Relaxed structures from a DFT study of the Al vacancy on Ca-terminated C15 Al2Ca(100)

They can include metastable forms and reference structures, such as a clean host or a free molecule. Learned potentials proposed many of the starting structures, and made any amorphous part.

A slab (Al79Ca48), relaxed in r2SCAN with the first 56 atoms held:
127
Lattice="11.2896 -11.2896 0 11.2896 11.2896 0 0 0 25" pbc="T T F"
Ca 8.467 -5.645 6.5
Ca 14.112 -5.645 6.5
Ca 2.822 0 6.5
Ca 8.467 0 6.5
Ca 14.112 0 6.5
Ca 19.757 0 6.5
Ca 8.467 5.645 6.5
Ca 14.112 5.645 6.5
Al 11.29 -9.878 7.498
Al 11.29 -7.056 7.498
Al 5.645 -4.234 7.498
Al 11.29 -4.234 7.498
Al 16.934 -4.234 7.498
Al 5.645 -1.411 7.498
Al 11.29 -1.411 7.498
Al 16.934 -1.411 7.498
Al 5.645 1.411 7.498
Al 11.29 1.411 7.498
Al 16.934 1.411 7.498
Al 5.645 4.234 7.498
Al 11.29 4.234 7.498
Al 16.934 4.234 7.498
Al 11.29 7.056 7.498
Al 11.29 9.878 7.498
Ca 8.467 -8.467 8.496
Ca 2.822 -2.822 8.496
Ca 8.467 -2.822 8.496
Ca 14.112 -2.822 8.496
Ca 2.822 2.822 8.496
Ca 8.467 2.822 8.496
Ca 14.112 2.822 8.496
Ca 8.467 8.467 8.496
Al 7.056 -5.645 9.494
Al 9.878 -5.645 9.494
Al 12.701 -5.645 9.494
Al 15.523 -5.645 9.494
Al 1.411 0 9.494
Al 4.234 0 9.494
Al 7.056 0 9.494
Al 9.878 0 9.494
Al 12.701 0 9.494
Al 15.523 0 9.494
Al 18.346 0 9.494
Al 21.168 0 9.494
Al 7.056 5.645 9.494
Al 9.878 5.645 9.494
Al 12.701 5.645 9.494
Al 15.523 5.645 9.494
Ca 11.29 -8.467 10.492
Ca 5.645 -2.822 10.492
Ca 11.29 -2.822 10.492
Ca 16.934 -2.822 10.492
Ca 5.645 2.822 10.492
Ca 11.29 2.822 10.492
Ca 16.934 2.822 10.492
Ca 11.29 8.467 10.492
Al 8.479 -7.055 11.506
Al 14.11 -7.031 11.536
Al 8.471 -4.224 11.495
Al 14.108 -4.232 11.529
Al 2.826 -1.431 11.485
Al 8.469 -1.413 11.491
Al 14.111 -1.422 11.481
Al 19.751 -1.414 11.485
Al 2.821 1.406 11.509
Al 8.447 1.422 11.507
Al 14.114 1.421 11.487
Al 19.782 1.426 11.511
Al 8.458 4.238 11.508
Al 14.111 4.225 11.487
Al 8.464 7.063 11.498
Al 14.111 7.053 11.486
Ca 11.298 11.243 12.448
Ca 11.301 -5.626 12.512
Ca 16.918 -5.621 12.504
Ca 5.639 -0.041 12.464
Ca 11.282 0.028 12.459
Ca 16.945 0.028 12.46
Ca 11.284 5.632 12.478
Ca 16.944 5.628 12.471
Al 4.224 2.81 13.446
Al 9.907 -8.488 13.544
Al 12.686 -8.504 13.478
Al 4.233 -2.842 13.537
Al 7.055 -2.816 13.54
Al 9.868 -2.79 13.532
Al 12.705 -2.808 13.54
Al 15.514 -2.805 13.539
Al 18.346 -2.792 13.524
Al 7.042 2.811 13.51
Al 15.522 2.822 13.549
Al 12.707 8.44 13.522
Al 9.867 8.467 13.521
Al 9.87 2.841 13.561
Al 12.706 2.826 13.551
Al 18.366 2.838 13.562
Ca 8.466 -5.619 14.436
Ca 2.818 -0.053 14.431
Ca 8.431 0.019 14.436
Ca 14.112 0.02 14.399
Ca 19.807 0.023 14.437
Ca 14.116 5.622 14.415
Ca 8.459 5.666 14.439
Ca 14.114 -5.713 14.622
Al 11.275 -1.329 15.437
Al 16.947 -1.332 15.434
Al 5.62 1.497 15.416
Al 11.409 -9.921 15.516
Al 5.659 -4.265 15.461
Al 11.287 1.368 15.501
Al 16.942 1.371 15.498
Al 11.273 4.265 15.54
Al 16.958 4.264 15.522
Al 11.264 7.043 15.467
Al 11.31 9.876 15.469
Al 11.268 -4.078 15.561
Al 16.948 -4.082 15.555
Al 5.569 -1.394 15.58
Al 2.76 2.709 15.869
Ca 8.429 -2.797 16.502
Ca 19.772 -2.802 16.483
Ca 14.111 -2.732 16.485
Ca 8.524 2.769 16.514
Ca 14.115 2.82 16.5
Ca 19.71 2.774 16.505
Ca 14.103 8.352 16.517
Ca 4.041 0.522 17.752

A slab (Al79Ca48), relaxed in r2SCAN with the first 56 atoms held:
127
Lattice="11.2896 -11.2896 0 11.2896 11.2896 0 0 0 25" pbc="T T F"
Ca 8.467 -5.645 6.5
Ca 14.112 -5.645 6.5
Ca 2.822 0 6.5
Ca 8.467 0 6.5
Ca 14.112 0 6.5
Ca 19.757 0 6.5
Ca 8.467 5.645 6.5
Ca 14.112 5.645 6.5
Al 11.29 -9.878 7.498
Al 11.29 -7.056 7.498
Al 5.645 -4.234 7.498
Al 11.29 -4.234 7.498
Al 16.934 -4.234 7.498
Al 5.645 -1.411 7.498
Al 11.29 -1.411 7.498
Al 16.934 -1.411 7.498
Al 5.645 1.411 7.498
Al 11.29 1.411 7.498
Al 16.934 1.411 7.498
Al 5.645 4.234 7.498
Al 11.29 4.234 7.498
Al 16.934 4.234 7.498
Al 11.29 7.056 7.498
Al 11.29 9.878 7.498
Ca 8.467 -8.467 8.496
Ca 2.822 -2.822 8.496
Ca 8.467 -2.822 8.496
Ca 14.112 -2.822 8.496
Ca 2.822 2.822 8.496
Ca 8.467 2.822 8.496
Ca 14.112 2.822 8.496
Ca 8.467 8.467 8.496
Al 7.056 -5.645 9.494
Al 9.878 -5.645 9.494
Al 12.701 -5.645 9.494
Al 15.523 -5.645 9.494
Al 1.411 0 9.494
Al 4.234 0 9.494
Al 7.056 0 9.494
Al 9.878 0 9.494
Al 12.701 0 9.494
Al 15.523 0 9.494
Al 18.346 0 9.494
Al 21.168 0 9.494
Al 7.056 5.645 9.494
Al 9.878 5.645 9.494
Al 12.701 5.645 9.494
Al 15.523 5.645 9.494
Ca 11.29 -8.467 10.492
Ca 5.645 -2.822 10.492
Ca 11.29 -2.822 10.492
Ca 16.934 -2.822 10.492
Ca 5.645 2.822 10.492
Ca 11.29 2.822 10.492
Ca 16.934 2.822 10.492
Ca 11.29 8.467 10.492
Al 8.477 -7.052 11.508
Al 14.114 -7.032 11.535
Al 8.471 -4.226 11.497
Al 14.116 -4.232 11.529
Al 2.819 -1.432 11.485
Al 8.473 -1.413 11.485
Al 14.113 -1.422 11.481
Al 19.755 -1.413 11.491
Al 2.824 1.406 11.508
Al 8.441 1.426 11.511
Al 14.11 1.421 11.487
Al 19.778 1.422 11.507
Al 8.455 4.235 11.506
Al 14.113 4.225 11.486
Al 8.463 7.066 11.495
Al 14.113 7.053 11.486
Ca 5.636 -0.047 12.448
Ca 11.306 -5.621 12.504
Ca 16.923 -5.626 12.511
Ca 11.279 0.028 12.46
Ca 16.942 0.028 12.46
Ca 11.28 5.628 12.471
Ca 16.94 5.632 12.478
Ca 11.296 11.248 12.464
Al 12.71 -8.479 13.446
Al 9.894 -8.479 13.512
Al 4.228 -2.85 13.521
Al 7.067 -2.823 13.521
Al 9.878 -2.791 13.524
Al 12.71 -2.805 13.54
Al 15.519 -2.808 13.54
Al 18.356 -2.79 13.532
Al 4.248 2.784 13.475
Al 7.027 2.803 13.544
Al 12.702 2.822 13.549
Al 12.702 8.447 13.537
Al 9.88 8.474 13.54
Al 9.857 2.838 13.562
Al 15.518 2.826 13.551
Al 18.354 2.841 13.561
Ca 8.475 -5.623 14.438
Ca 2.826 -0.054 14.429
Ca 8.416 0.023 14.438
Ca 14.112 0.02 14.399
Ca 19.794 0.019 14.437
Ca 14.108 5.622 14.414
Ca 8.469 5.671 14.436
Ca 14.111 -5.713 14.622
Al 11.316 -9.796 15.419
Al 11.276 -1.332 15.434
Al 16.949 -1.33 15.437
Al 5.67 -4.246 15.466
Al 5.623 -1.414 15.471
Al 5.522 1.371 15.516
Al 11.281 1.371 15.498
Al 16.937 1.369 15.501
Al 11.266 4.264 15.523
Al 16.95 4.265 15.539
Al 11.275 7.025 15.461
Al 11.276 -4.082 15.555
Al 16.956 -4.078 15.561
Al 11.366 9.895 15.58
Al 2.882 2.71 15.867
Ca 8.451 -2.802 16.483
Ca 14.113 -2.732 16.485
Ca 8.512 2.775 16.504
Ca 14.109 2.821 16.5
Ca 19.699 2.771 16.514
Ca 14.121 8.35 16.516
Ca 8.505 8.492 16.502
Ca 1.618 0.52 17.751
